Relaxed crystal structures

NiPdO2 (Pmmm), relaxed in HSE06:
{"group": "Pmmm", "cell": {"a": 2.841, "b": 3.043, "c": 5.109}, "sites": [["Ni", "1b", 0.5, 0, 0], ["Pd", "1g", 0, 0.5, 0.5], ["O", "2q", 0, 0, 0.238]]}

NiPdO2 (I4122), relaxed in r2SCAN+U:
{"group": "I4_122", "cell": {"a": 4.193, "c": 10.699}, "sites": [["Ni", "4a", 0, 0, 0], ["Pd", "4b", 0, 0, 0.5], ["O", "8f", 0.2442, 0.25, 0.125]]}

NiPd3O4 (Pmmm), relaxed in r2SCAN+U:
{"group": "Pmmm", "cell": {"a": 3.045, "b": 5.984, "c": 5.347}, "sites": [["Ni", "1b", 0.5, 0, 0], ["Pd", "1f", 0.5, 0.5, 0], ["Pd", "2n", 0, 0.2475, 0.5], ["O", "2q", 0, 0, 0.2421], ["O", "2r", 0, 0.5, 0.2476]]}

NiPtO2 (I4122), relaxed in r2SCAN+U:
{"group": "I4_122", "cell": {"a": 4.226, "c": 10.697}, "sites": [["Ni", "4a", 0, 0, 0], ["Pt", "4b", 0, 0, 0.5], ["O", "8f", 0.2444, 0.25, 0.125]]}

NiPt3O4 (Fmmm), relaxed in r2SCAN+U:
{"group": "Fmmm", "cell": {"a": 6.075, "b": 6.11, "c": 10.65}, "sites": [["Ni", "4a", 0, 0, 0], ["Pt", "4b", 0, 0, 0.5], ["Pt", "8f", 0.25, 0.25, 0.25], ["O", "16n", 0.2479, 0, 0.1241]]}

ZnNiPt2O4 (F222), relaxed in r2SCAN+U:
{"group": "F222", "cell": {"a": 6.028, "b": 6.022, "c": 10.673}, "sites": [["Ni", "4a", 0, 0, 0], ["Pt", "4b", 0, 0, 0.5], ["Zn", "4c", 0.25, 0.25, 0.25], ["Pt", "4d", 0.25, 0.25, 0.75], ["O", "16k", 0.2473, 0.0011, 0.1246]]}
